Relaxed structures from a DFT study of these cases:
- a 2-atom Ru cluster on Si(100)-(2×1), with one NH2 and one H on each dimer, and every NH2 on the same side of the row
- a single Ru adatom on Si(100)-(2×1), with one NH2 and one H on each dimer, and every NH2 on the same side of the row
- a 3-atom Ru cluster on Si(100)-(2×1), with one NH2 and one H on each dimer, and every NH2 on the same side of the row

They can include metastable forms and reference structures, such as a clean host or a free molecule. Learned potentials proposed many of the starting structures, and made any amorphous part.

A slab (H28N4RuSi56), relaxed in r2SCAN+rVV10 with the first 32 atoms held:
89
Lattice="10.8715 0 0 0 10.8715 0 0 0 29.7" pbc="T T F"
H 0.806 0.806 2.006
H 6.239 0.804 2
H 1.912 1.912 2.006
H 7.35 1.914 2
H 3.524 3.524 2.006
H 8.957 3.522 2
H 4.63 4.63 2.006
H 10.068 4.632 2
H 0.804 6.239 2
H 6.242 6.242 2.006
H 7.348 7.348 2.006
H 1.914 7.35 2
H 3.522 8.957 2
H 8.959 8.959 2.006
H 4.632 10.068 2
H 10.066 10.066 2.006
Si 0 0 2.928
Si 5.436 0 2.928
Si 2.718 2.718 2.928
Si 8.154 2.718 2.928
Si 0 5.436 2.928
Si 5.436 5.436 2.928
Si 2.718 8.154 2.928
Si 8.154 8.154 2.928
Si 4.077 1.359 4.287
Si 9.513 1.359 4.287
Si 1.359 4.077 4.287
Si 6.795 4.077 4.287
Si 4.077 6.795 4.287
Si 9.513 6.795 4.287
Si 1.359 9.513 4.287
Si 6.795 9.513 4.287
Si 5.478 2.695 5.645
Si 10.86 2.73 5.647
Si 2.705 5.447 5.648
Si 8.152 5.422 5.642
Si 0.013 8.156 5.64
Si 2.742 10.83 5.645
Si 8.14 0.022 5.656
Si 5.416 8.168 5.654
Si 1.369 1.341 6.914
Si 4.094 4.064 6.915
Si 1.374 6.832 7.049
Si 6.773 6.782 6.952
Si 9.526 9.532 6.951
Si 6.818 1.373 7.097
Si 9.477 4.059 7.051
Si 4.069 9.492 7.095
Si 2.766 2.666 8.188
Si 8.131 8.175 8.241
Si 0.025 0.02 8.282
Si 5.411 5.413 8.283
Si 10.72 5.586 8.379
Si 8.178 2.722 8.536
Si 2.721 8.128 8.525
Si 5.448 10.865 8.465
Si 1.329 4.127 9.287
Si 6.86 9.456 9.725
Si 9.634 1.3 9.8
Si 6.696 4.126 9.769
Si 4.129 6.673 9.8
Si 9.381 6.923 9.764
Si 1.316 9.598 9.756
Si 4.117 1.319 9.857
Ru 2.528 2.89 10.614
Si 10.363 8.695 10.946
Si 7.607 5.95 10.966
Si 5.928 7.689 10.97
Si 8.628 10.388 10.972
Si 2.287 0.379 11.13
Si 5.042 3.157 11.143
Si 0.461 2.113 11.275
Si 3.312 4.966 11.268
H 10.724 8.303 12.345
H 7.998 5.594 12.366
H 5.577 2.761 12.475
H 2.689 10.704 12.462
N 5.646 8.247 12.605
N 8.086 10.822 12.568
N 10.482 2.396 12.737
N 2.989 5.791 12.736
H 5 9.019 12.713
H 9.475 2.362 12.799
H 3.054 6.793 12.831
H 7.422 10.172 12.975
H 8.81 0.162 13.243
H 5.457 7.543 13.307
H 0.04 2.851 13.528
H 2.52 5.348 13.509

A slab (H28N4RuSi56), relaxed in r2SCAN+rVV10 with the first 32 atoms held:
89
Lattice="10.8715 0 0 0 10.8715 0 0 0 29.7" pbc="T T F"
H 0.806 0.806 2.006
H 6.239 0.804 2
H 1.912 1.912 2.006
H 7.35 1.914 2
H 3.524 3.524 2.006
H 8.957 3.522 2
H 4.63 4.63 2.006
H 10.068 4.632 2
H 0.804 6.239 2
H 6.242 6.242 2.006
H 7.348 7.348 2.006
H 1.914 7.35 2
H 3.522 8.957 2
H 8.959 8.959 2.006
H 4.632 10.068 2
H 10.066 10.066 2.006
Si 0 0 2.928
Si 5.436 0 2.928
Si 2.718 2.718 2.928
Si 8.154 2.718 2.928
Si 0 5.436 2.928
Si 5.436 5.436 2.928
Si 2.718 8.154 2.928
Si 8.154 8.154 2.928
Si 4.077 1.359 4.287
Si 9.513 1.359 4.287
Si 1.359 4.077 4.287
Si 6.795 4.077 4.287
Si 4.077 6.795 4.287
Si 9.513 6.795 4.287
Si 1.359 9.513 4.287
Si 6.795 9.513 4.287
Si 5.476 2.695 5.64
Si 10.86 2.732 5.646
Si 2.704 5.447 5.647
Si 8.153 5.423 5.639
Si 0.013 8.155 5.637
Si 5.413 8.171 5.65
Si 2.741 10.832 5.64
Si 8.137 0.025 5.652
Si 1.373 1.344 6.913
Si 4.092 4.059 6.914
Si 6.771 6.783 6.947
Si 9.525 9.534 6.946
Si 1.37 6.831 7.05
Si 6.816 1.375 7.095
Si 9.478 4.063 7.052
Si 4.067 9.495 7.092
Si 2.777 2.656 8.195
Si 8.134 8.172 8.23
Si 0.025 0.023 8.273
Si 5.409 5.413 8.274
Si 10.726 5.579 8.386
Si 8.172 2.725 8.529
Si 2.718 8.133 8.518
Si 5.45 10.862 8.463
Si 1.338 4.119 9.301
Si 6.868 9.449 9.716
Si 1.313 9.607 9.749
Si 9.641 1.31 9.79
Si 6.688 4.128 9.762
Si 4.12 6.667 9.789
Si 9.379 6.925 9.761
Si 4.132 1.305 9.891
Ru 2.547 2.873 10.615
Si 10.365 8.7 10.941
Si 7.602 5.95 10.961
Si 5.928 7.682 10.968
Si 8.636 10.389 10.97
Si 2.28 0.381 11.135
Si 5.04 3.164 11.148
Si 0.461 2.126 11.268
Si 3.299 4.968 11.262
H 10.73 8.306 12.339
H 7.995 5.589 12.36
H 5.594 2.794 12.481
H 2.659 10.689 12.467
N 5.638 8.246 12.598
N 8.086 10.829 12.56
N 10.485 2.419 12.73
N 2.974 5.793 12.731
H 4.992 9.021 12.695
H 9.476 2.409 12.784
H 2.986 6.798 12.806
H 7.421 10.182 12.97
H 8.804 0.183 13.238
H 5.429 7.544 13.296
H 0.045 2.871 13.521
H 2.505 5.346 13.502

A slab (H28N4RuSi56), relaxed in PBEsol with the first 32 atoms held:
89
Lattice="10.8715 0 0 0 10.8715 0 0 0 29.7" pbc="T T F"
H 0.806 0.806 2.006
H 6.239 0.804 2
H 1.912 1.912 2.006
H 7.35 1.914 2
H 3.524 3.524 2.006
H 8.957 3.522 2
H 4.63 4.63 2.006
H 10.068 4.632 2
H 0.804 6.239 2
H 6.242 6.242 2.006
H 7.348 7.348 2.006
H 1.914 7.35 2
H 3.522 8.957 2
H 8.959 8.959 2.006
H 4.632 10.068 2
H 10.066 10.066 2.006
Si 0 0 2.928
Si 5.436 0 2.928
Si 2.718 2.718 2.928
Si 8.154 2.718 2.928
Si 0 5.436 2.928
Si 5.436 5.436 2.928
Si 2.718 8.154 2.928
Si 8.154 8.154 2.928
Si 4.077 1.359 4.287
Si 9.513 1.359 4.287
Si 1.359 4.077 4.287
Si 6.795 4.077 4.287
Si 4.077 6.795 4.287
Si 9.513 6.795 4.287
Si 1.359 9.513 4.287
Si 6.795 9.513 4.287
Si 8.137 0.025 5.648
Si 5.479 2.694 5.636
Si 10.859 2.734 5.642
Si 2.702 5.447 5.644
Si 8.155 5.421 5.637
Si 0.014 8.154 5.634
Si 5.413 8.172 5.646
Si 2.741 10.831 5.637
Si 1.37 1.344 6.904
Si 4.09 4.058 6.904
Si 6.769 6.781 6.94
Si 9.526 9.535 6.941
Si 9.48 4.061 7.049
Si 1.371 6.83 7.045
Si 6.82 1.379 7.089
Si 4.065 9.492 7.086
Si 2.793 2.637 8.182
Si 8.134 8.171 8.218
Si 0.023 0.026 8.267
Si 5.404 5.412 8.264
Si 10.719 5.588 8.378
Si 5.455 10.859 8.445
Si 8.174 2.727 8.524
Si 2.719 8.132 8.509
Si 1.351 4.127 9.269
Si 6.681 4.124 9.748
Si 6.868 9.449 9.701
Si 1.319 9.611 9.734
Si 9.641 1.314 9.782
Si 4.112 6.663 9.778
Si 9.372 6.929 9.754
Si 4.146 1.29 9.88
Ru 2.558 2.857 10.588
Si 7.588 5.952 10.939
Si 5.924 7.682 10.947
Si 10.364 8.71 10.915
Si 8.637 10.387 10.951
Si 2.277 0.389 11.118
Si 5.025 3.174 11.132
Si 0.466 2.125 11.25
Si 3.292 4.963 11.242
H 10.727 8.316 12.326
H 7.981 5.592 12.351
H 5.586 2.804 12.475
H 2.658 10.69 12.46
N 5.642 8.256 12.583
N 8.084 10.806 12.551
N 10.497 2.402 12.725
N 2.971 5.783 12.722
H 4.982 9.033 12.671
H 9.479 2.392 12.78
H 2.953 6.799 12.786
H 7.42 10.134 12.949
H 8.813 0.154 13.234
H 5.423 7.542 13.281
H 0.069 2.846 13.527
H 2.491 5.324 13.492

A slab (H28N4RuSi56), relaxed in rev-vdW-DF2 with the first 32 atoms held:
89
Lattice="10.8715 0 0 0 10.8715 0 0 0 29.7" pbc="T T F"
H 0.806 0.806 2.006
H 6.239 0.804 2
H 1.912 1.912 2.006
H 7.35 1.914 2
H 3.524 3.524 2.006
H 8.957 3.522 2
H 4.63 4.63 2.006
H 10.068 4.632 2
H 0.804 6.239 2
H 6.242 6.242 2.006
H 7.348 7.348 2.006
H 1.914 7.35 2
H 3.522 8.957 2
H 8.959 8.959 2.006
H 4.632 10.068 2
H 10.066 10.066 2.006
Si 0 0 2.928
Si 5.436 0 2.928
Si 2.718 2.718 2.928
Si 8.154 2.718 2.928
Si 0 5.436 2.928
Si 5.436 5.436 2.928
Si 2.718 8.154 2.928
Si 8.154 8.154 2.928
Si 4.077 1.359 4.287
Si 9.513 1.359 4.287
Si 1.359 4.077 4.287
Si 6.795 4.077 4.287
Si 4.077 6.795 4.287
Si 9.513 6.795 4.287
Si 1.359 9.513 4.287
Si 6.795 9.513 4.287
Si 5.477 2.696 5.649
Si 8.151 5.424 5.649
Si 0.012 8.158 5.647
Si 8.138 0.024 5.663
Si 10.862 2.731 5.657
Si 2.705 5.445 5.657
Si 5.414 8.17 5.66
Si 2.74 10.832 5.65
Si 1.373 1.342 6.935
Si 4.094 4.059 6.935
Si 6.77 6.782 6.97
Si 9.526 9.536 6.97
Si 6.818 1.378 7.112
Si 9.476 4.062 7.067
Si 1.371 6.833 7.064
Si 4.066 9.493 7.109
Si 2.796 2.637 8.223
Si 0.023 0.027 8.309
Si 5.405 5.413 8.308
Si 8.134 8.172 8.26
Si 10.719 5.587 8.404
Si 2.718 8.132 8.544
Si 5.45 10.863 8.482
Si 8.174 2.727 8.558
Si 1.343 4.119 9.304
Si 6.865 9.453 9.75
Si 9.639 1.316 9.835
Si 6.69 4.129 9.801
Si 4.113 6.668 9.831
Si 9.379 6.925 9.801
Si 1.315 9.604 9.787
Si 4.146 1.293 9.945
Ru 2.543 2.877 10.658
Si 7.602 5.95 11.011
Si 5.923 7.689 11.009
Si 10.367 8.699 10.989
Si 8.63 10.391 11.012
Si 2.28 0.375 11.185
Si 5.045 3.166 11.199
Si 0.451 2.138 11.325
Si 3.288 4.978 11.316
H 8.002 5.584 12.417
H 10.74 8.297 12.394
H 5.602 2.79 12.54
H 2.668 10.679 12.524
N 5.629 8.271 12.646
N 8.067 10.838 12.609
H 4.976 9.053 12.733
N 10.473 2.436 12.8
N 2.951 5.808 12.793
H 9.455 2.435 12.851
H 2.95 6.824 12.865
H 7.402 10.178 13.02
H 8.786 0.211 13.293
H 5.41 7.567 13.353
H 0.041 2.898 13.593
H 2.468 5.352 13.564

A slab (H28N4Ru2Si56), relaxed in r2SCAN+rVV10 with the first 32 atoms held:
90
Lattice="10.8715 0 0 0 10.8715 0 0 0 29.7" pbc="T T F"
H 0.806 0.806 2.006
H 6.239 0.804 2
H 1.912 1.912 2.006
H 7.35 1.914 2
H 3.524 3.524 2.006
H 8.957 3.522 2
H 4.63 4.63 2.006
H 10.068 4.632 2
H 0.804 6.239 2
H 6.242 6.242 2.006
H 7.348 7.348 2.006
H 1.914 7.35 2
H 3.522 8.957 2
H 8.959 8.959 2.006
H 4.632 10.068 2
H 10.066 10.066 2.006
Si 0 0 2.928
Si 5.436 0 2.928
Si 2.718 2.718 2.928
Si 8.154 2.718 2.928
Si 0 5.436 2.928
Si 5.436 5.436 2.928
Si 2.718 8.154 2.928
Si 8.154 8.154 2.928
Si 4.077 1.359 4.287
Si 9.513 1.359 4.287
Si 1.359 4.077 4.287
Si 6.795 4.077 4.287
Si 4.077 6.795 4.287
Si 9.513 6.795 4.287
Si 1.359 9.513 4.287
Si 6.795 9.513 4.287
Si 8.131 0.025 5.646
Si 5.462 2.682 5.638
Si 8.161 5.428 5.627
Si 2.694 5.458 5.644
Si 0.006 8.149 5.641
Si 5.415 8.172 5.643
Si 0.004 2.731 5.654
Si 2.749 10.835 5.654
Si 4.075 4.057 6.901
Si 6.793 6.803 6.929
Si 9.505 9.53 6.943
Si 1.408 1.365 6.951
Si 9.492 4.083 7.034
Si 6.796 1.353 7.09
Si 1.355 6.823 7.059
Si 4.069 9.471 7.101
Si 0.035 0.008 8.241
Si 5.439 5.389 8.194
Si 2.756 2.743 8.288
Si 8.116 8.194 8.272
Si 10.771 5.545 8.406
Si 8.186 2.718 8.458
Si 2.703 8.114 8.527
Si 5.446 10.827 8.479
Si 1.063 3.865 9.466
Si 9.639 1.318 9.704
Si 6.763 4.155 9.686
Si 4.124 6.583 9.689
Si 4.152 1.401 9.789
Si 9.451 6.97 9.751
Si 6.861 9.472 9.813
Si 1.344 9.659 9.754
Ru 2.64 3.017 10.827
Si 5.899 7.544 10.831
Si 7.682 5.946 10.888
Si 10.384 8.775 10.955
Si 8.665 10.46 10.964
Si 2.256 0.534 11.062
Si 5.13 3.172 11.05
Si 0.4 2.192 11.16
Ru 4.322 5.369 11.673
Si 2.23 4.87 12.047
H 5.802 2.57 12.263
H 7.989 5.598 12.317
H 10.706 8.41 12.376
H 2.5 10.855 12.434
H 10.779 5.063 12.529
N 5.099 7.33 12.452
N 8.326 0.141 12.597
N 10.446 2.609 12.624
N 0.78 5.576 12.562
H 7.487 0.701 12.694
H 4.325 7.952 12.656
H 9.687 1.982 12.877
H 0.679 6.529 12.875
H 5.694 7.281 13.272
H 8.338 10.311 13.325
H 0.15 2.819 13.428

A slab (H28N4Ru2Si56), relaxed in PBEsol with the first 32 atoms held:
90
Lattice="10.8715 0 0 0 10.8715 0 0 0 29.7" pbc="T T F"
H 0.806 0.806 2.006
H 6.239 0.804 2
H 1.912 1.912 2.006
H 7.35 1.914 2
H 3.524 3.524 2.006
H 8.957 3.522 2
H 4.63 4.63 2.006
H 10.068 4.632 2
H 0.804 6.239 2
H 6.242 6.242 2.006
H 7.348 7.348 2.006
H 1.914 7.35 2
H 3.522 8.957 2
H 8.959 8.959 2.006
H 4.632 10.068 2
H 10.066 10.066 2.006
Si 0 0 2.928
Si 5.436 0 2.928
Si 2.718 2.718 2.928
Si 8.154 2.718 2.928
Si 0 5.436 2.928
Si 5.436 5.436 2.928
Si 2.718 8.154 2.928
Si 8.154 8.154 2.928
Si 4.077 1.359 4.287
Si 9.513 1.359 4.287
Si 1.359 4.077 4.287
Si 6.795 4.077 4.287
Si 4.077 6.795 4.287
Si 9.513 6.795 4.287
Si 1.359 9.513 4.287
Si 6.795 9.513 4.287
Si 8.13 0.025 5.643
Si 5.466 2.675 5.635
Si 8.162 5.426 5.625
Si 2.69 5.46 5.639
Si 0.001 8.15 5.638
Si 5.415 8.173 5.639
Si 0.002 2.732 5.652
Si 2.751 10.832 5.651
Si 1.41 1.367 6.942
Si 4.073 4.053 6.883
Si 6.796 6.806 6.922
Si 9.5 9.53 6.942
Si 9.492 4.082 7.032
Si 1.349 6.822 7.05
Si 6.8 1.35 7.09
Si 4.068 9.466 7.096
Si 0.037 0.008 8.228
Si 5.441 5.381 8.17
Si 2.76 2.741 8.276
Si 8.109 8.196 8.274
Si 10.76 5.553 8.4
Si 8.186 2.717 8.455
Si 2.696 8.112 8.513
Si 5.456 10.813 8.469
Si 1.026 3.834 9.433
Si 9.655 1.328 9.692
Si 6.753 4.154 9.673
Si 4.099 6.555 9.652
Si 9.448 6.977 9.749
Si 1.355 9.668 9.736
Si 4.169 1.405 9.759
Si 6.857 9.464 9.824
Ru 2.634 2.993 10.79
Si 5.873 7.514 10.801
Si 7.668 5.946 10.869
Si 10.392 8.787 10.934
Si 8.674 10.466 10.947
Si 2.287 0.527 11.043
Si 5.115 3.183 11.041
Si 0.42 2.153 11.172
Ru 4.289 5.359 11.633
Si 2.187 4.859 11.996
H 5.797 2.551 12.248
H 7.969 5.595 12.31
N 5.042 7.274 12.417
H 10.731 8.401 12.361
H 2.533 10.829 12.419
H 10.735 4.936 12.507
N 0.71 5.516 12.516
N 8.355 0.187 12.582
N 10.461 2.531 12.647
H 4.27 7.913 12.626
H 7.506 0.756 12.658
H 0.548 6.487 12.781
H 9.7 1.868 12.866
H 5.636 7.203 13.249
H 8.339 10.347 13.315
H 0.169 2.716 13.467

A slab (H28N4Ru2Si56), relaxed in rev-vdW-DF2 with the first 32 atoms held:
90
Lattice="10.8715 0 0 0 10.8715 0 0 0 29.7" pbc="T T F"
H 0.806 0.806 2.006
H 6.239 0.804 2
H 1.912 1.912 2.006
H 7.35 1.914 2
H 3.524 3.524 2.006
H 8.957 3.522 2
H 4.63 4.63 2.006
H 10.068 4.632 2
H 0.804 6.239 2
H 6.242 6.242 2.006
H 7.348 7.348 2.006
H 1.914 7.35 2
H 3.522 8.957 2
H 8.959 8.959 2.006
H 4.632 10.068 2
H 10.066 10.066 2.006
Si 0 0 2.928
Si 5.436 0 2.928
Si 2.718 2.718 2.928
Si 8.154 2.718 2.928
Si 0 5.436 2.928
Si 5.436 5.436 2.928
Si 2.718 8.154 2.928
Si 8.154 8.154 2.928
Si 4.077 1.359 4.287
Si 9.513 1.359 4.287
Si 1.359 4.077 4.287
Si 6.795 4.077 4.287
Si 4.077 6.795 4.287
Si 9.513 6.795 4.287
Si 1.359 9.513 4.287
Si 6.795 9.513 4.287
Si 5.463 2.682 5.647
Si 8.158 5.431 5.637
Si 8.132 0.025 5.655
Si 0.004 2.733 5.665
Si 2.694 5.459 5.654
Si 0.004 8.152 5.65
Si 5.415 8.173 5.654
Si 2.748 10.836 5.665
Si 4.08 4.06 6.917
Si 1.41 1.37 6.971
Si 9.491 4.088 7.049
Si 6.794 6.808 6.951
Si 9.507 9.535 6.965
Si 6.799 1.356 7.107
Si 1.356 6.829 7.072
Si 4.067 9.472 7.119
Si 5.441 5.391 8.223
Si 0.038 0.015 8.271
Si 2.764 2.747 8.316
Si 8.117 8.201 8.302
Si 10.765 5.559 8.425
Si 8.186 2.725 8.483
Si 5.445 10.832 8.5
Si 2.701 8.115 8.556
Si 1.067 3.881 9.491
Si 9.643 1.332 9.739
Si 6.763 4.157 9.725
Si 4.114 6.572 9.729
Si 4.162 1.418 9.823
Si 9.453 6.98 9.793
Si 6.856 9.48 9.848
Si 1.349 9.667 9.792
Ru 2.633 3.037 10.884
Si 7.684 5.947 10.937
Si 5.893 7.545 10.872
Si 10.386 8.79 11.003
Si 8.658 10.476 11.004
Si 2.278 0.531 11.109
Si 5.137 3.19 11.115
Si 0.404 2.183 11.219
Ru 4.312 5.388 11.738
Si 2.21 4.879 12.143
H 5.827 2.535 12.304
H 8.002 5.593 12.372
H 10.719 8.421 12.432
N 5.082 7.353 12.506
H 2.542 10.837 12.482
N 8.312 0.182 12.641
H 10.739 5.055 12.624
N 0.743 5.583 12.648
H 7.465 0.752 12.73
N 10.429 2.601 12.683
H 4.311 7.995 12.709
H 9.665 1.961 12.931
H 0.635 6.545 12.965
H 5.685 7.306 13.332
H 8.322 10.358 13.388
H 0.13 2.817 13.5

A slab (H28N4Ru3Si56), relaxed in r2SCAN+rVV10 with the first 32 atoms held:
91
Lattice="10.8715 0 0 0 10.8715 0 0 0 29.7" pbc="T T F"
H 0.806 0.806 2.006
H 6.239 0.804 2
H 1.912 1.912 2.006
H 7.35 1.914 2
H 3.524 3.524 2.006
H 8.957 3.522 2
H 4.63 4.63 2.006
H 10.068 4.632 2
H 0.804 6.239 2
H 6.242 6.242 2.006
H 7.348 7.348 2.006
H 1.914 7.35 2
H 3.522 8.957 2
H 8.959 8.959 2.006
H 4.632 10.068 2
H 10.066 10.066 2.006
Si 0 0 2.928
Si 5.436 0 2.928
Si 2.718 2.718 2.928
Si 8.154 2.718 2.928
Si 0 5.436 2.928
Si 5.436 5.436 2.928
Si 2.718 8.154 2.928
Si 8.154 8.154 2.928
Si 4.077 1.359 4.287
Si 9.513 1.359 4.287
Si 1.359 4.077 4.287
Si 6.795 4.077 4.287
Si 4.077 6.795 4.287
Si 9.513 6.795 4.287
Si 1.359 9.513 4.287
Si 6.795 9.513 4.287
Si 5.434 2.719 5.616
Si 8.153 5.442 5.625
Si 0.014 8.159 5.62
Si 2.74 10.832 5.634
Si 0 2.736 5.655
Si 2.679 5.451 5.668
Si 5.429 8.171 5.69
Si 8.171 10.854 5.65
Si 1.415 1.357 6.945
Si 6.72 1.286 6.974
Si 9.416 4.042 7.006
Si 4.077 4.079 6.952
Si 6.856 6.809 6.995
Si 9.557 9.495 6.987
Si 1.328 6.849 7.067
Si 4.021 9.488 7.101
Si 0.023 0.048 8.287
Si 2.938 2.547 8.288
Si 7.799 2.819 8.317
Si 5.395 5.497 8.259
Si 8.338 8.045 8.377
Si 5.451 10.822 8.427
Si 10.659 5.705 8.453
Si 2.61 8.211 8.562
Si 1.039 3.635 8.969
Ru 9.676 3.635 9.43
Si 9.444 1.371 9.569
Si 4.154 6.834 9.704
Si 6.945 9.445 9.679
Si 6.578 4.219 9.808
Si 1.274 9.747 9.877
Si 4.251 1.249 10.054
Si 9.576 6.921 10.294
Ru 0.675 5.316 10.562
Ru 2.448 2.993 10.665
Si 3.104 5.176 10.968
Si 5.912 7.772 10.976
Si 8.534 10.618 10.982
Si 7.541 6 11.075
Si 2.36 0.55 11.172
Si 4.945 3.195 11.167
Si 10.29 8.991 11.169
Si 0.168 3.082 11.309
N 2.083 6.194 12.064
H 2.219 7.197 12.121
H 7.175 1.052 12.386
N 7.946 0.4 12.495
H 5.514 2.912 12.522
H 7.715 5.546 12.491
H 2.709 10.803 12.496
N 5.557 8.373 12.572
H 10.687 8.781 12.6
H 4.967 9.194 12.629
H 9.49 2.037 12.84
N 10.389 2.506 12.773
H 1.787 5.831 12.962
H 7.662 10.573 13.174
H 5.287 7.705 13.28
H 0.137 2.246 13.527

A slab (H28N4Ru3Si56), relaxed in r2SCAN+rVV10 with the first 32 atoms held:
91
Lattice="10.8715 0 0 0 10.8715 0 0 0 29.7" pbc="T T F"
H 0.806 0.806 2.006
H 6.239 0.804 2
H 1.912 1.912 2.006
H 7.35 1.914 2
H 3.524 3.524 2.006
H 8.957 3.522 2
H 4.63 4.63 2.006
H 10.068 4.632 2
H 0.804 6.239 2
H 6.242 6.242 2.006
H 7.348 7.348 2.006
H 1.914 7.35 2
H 3.522 8.957 2
H 8.959 8.959 2.006
H 4.632 10.068 2
H 10.066 10.066 2.006
Si 0 0 2.928
Si 5.436 0 2.928
Si 2.718 2.718 2.928
Si 8.154 2.718 2.928
Si 0 5.436 2.928
Si 5.436 5.436 2.928
Si 2.718 8.154 2.928
Si 8.154 8.154 2.928
Si 4.077 1.359 4.287
Si 9.513 1.359 4.287
Si 1.359 4.077 4.287
Si 6.795 4.077 4.287
Si 4.077 6.795 4.287
Si 9.513 6.795 4.287
Si 1.359 9.513 4.287
Si 6.795 9.513 4.287
Si 5.437 2.718 5.618
Si 8.151 5.445 5.625
Si 0.013 8.16 5.618
Si 2.74 10.832 5.632
Si 0 2.735 5.654
Si 2.677 5.449 5.671
Si 5.429 8.174 5.691
Si 8.167 10.855 5.65
Si 1.417 1.353 6.942
Si 6.722 1.285 6.984
Si 9.405 4.036 7.002
Si 4.074 4.072 6.951
Si 6.853 6.809 6.998
Si 9.556 9.497 6.985
Si 1.323 6.853 7.068
Si 4.022 9.493 7.105
Si 0.017 0.053 8.283
Si 2.945 2.531 8.286
Si 7.816 2.809 8.336
Si 5.39 5.492 8.253
Si 8.331 8.056 8.376
Si 5.446 10.833 8.444
Si 10.643 5.73 8.465
Si 2.611 8.214 8.561
Si 1.068 3.623 8.98
Ru 9.713 3.666 9.42
Si 9.466 1.389 9.587
Si 4.157 6.831 9.702
Si 6.951 9.459 9.688
Si 6.578 4.218 9.799
Si 1.272 9.755 9.865
Si 4.254 1.244 10.076
Si 9.557 6.932 10.267
Ru 0.732 5.329 10.539
Ru 2.472 2.992 10.679
Si 3.142 5.184 11.01
Si 5.919 7.772 10.972
Si 8.556 10.627 10.991
Si 7.543 5.993 11.067
Si 2.348 0.554 11.164
Si 4.962 3.193 11.168
Si 10.3 8.989 11.16
Si 0.187 3.125 11.325
N 2.102 6.213 12.075
H 2.24 7.217 12.125
H 7.211 1.056 12.409
N 7.977 0.396 12.513
H 5.526 2.93 12.528
H 7.738 5.545 12.481
H 2.655 10.824 12.505
N 5.556 8.359 12.572
H 10.697 8.76 12.588
H 4.98 9.19 12.632
N 10.388 2.588 12.797
H 9.503 2.093 12.856
H 1.781 5.861 12.969
H 7.689 10.567 13.188
H 5.264 7.687 13.269
H 0.135 2.339 13.555

A slab (H28N4Ru3Si56), relaxed in r2SCAN+rVV10 with the first 32 atoms held:
91
Lattice="10.8715 0 0 0 10.8715 0 0 0 29.7" pbc="T T F"
H 0.806 0.806 2.006
H 6.239 0.804 2
H 1.912 1.912 2.006
H 7.35 1.914 2
H 3.524 3.524 2.006
H 8.957 3.522 2
H 4.63 4.63 2.006
H 10.068 4.632 2
H 0.804 6.239 2
H 6.242 6.242 2.006
H 7.348 7.348 2.006
H 1.914 7.35 2
H 3.522 8.957 2
H 8.959 8.959 2.006
H 4.632 10.068 2
H 10.066 10.066 2.006
Si 0 0 2.928
Si 5.436 0 2.928
Si 2.718 2.718 2.928
Si 8.154 2.718 2.928
Si 0 5.436 2.928
Si 5.436 5.436 2.928
Si 2.718 8.154 2.928
Si 8.154 8.154 2.928
Si 4.077 1.359 4.287
Si 9.513 1.359 4.287
Si 1.359 4.077 4.287
Si 6.795 4.077 4.287
Si 4.077 6.795 4.287
Si 9.513 6.795 4.287
Si 1.359 9.513 4.287
Si 6.795 9.513 4.287
Si 2.71 0.003 5.627
Si 5.437 2.715 5.62
Si 8.198 5.413 5.631
Si 10.864 8.142 5.619
Si 10.85 2.725 5.689
Si 2.708 5.473 5.668
Si 5.422 8.153 5.653
Si 8.169 10.861 5.652
Si 6.81 6.74 6.94
Si 1.343 1.306 6.995
Si 6.866 1.43 6.991
Si 4.087 4.081 6.953
Si 9.52 9.467 6.987
Si 4.122 9.619 7.003
Si 9.529 4.122 7.108
Si 1.301 6.823 7.058
Si 2.666 2.764 8.252
Si 5.639 5.21 8.28
Si 8.099 8.136 8.296
Si 5.352 0.33 8.352
Si 2.44 8.37 8.442
Si 0.08 10.713 8.367
Si 8.175 2.714 8.46
Si 10.823 5.525 8.548
Si 4.551 7.085 8.974
Ru 4.489 9.305 9.427
Si 6.766 9.552 9.625
Si 9.559 1.212 9.695
Si 1.346 4.005 9.707
Si 3.941 1.581 9.799
Si 9.296 6.863 9.843
Si 6.902 3.908 10.097
Si 1.236 9.484 10.203
Ru 2.822 7.376 10.506
Ru 5.2 5.701 10.678
Si 0.385 2.243 10.967
Si 3.019 4.969 11.036
Si 8.438 10.456 11.001
Si 2.161 0.61 11.053
Si 10.079 8.699 11.109
Si 4.937 3.198 11.186
Si 7.634 5.812 11.165
Si 4.987 7.963 11.338
N 1.986 6.02 12.094
H 0.985 5.871 12.159
N 7.934 0.278 12.504
H 2.601 0.391 12.469
H 8.232 5.509 12.509
H 10.329 8.31 12.537
H 5.183 2.649 12.551
N 10.646 2.608 12.563
H 9.857 3.245 12.598
N 5.442 8.719 12.816
H 8.602 0.886 12.963
H 2.345 6.355 12.979
H 5.196 9.685 12.981
H 7.495 10.525 13.168
H 0.444 2.859 13.278
H 5.506 8.182 13.669
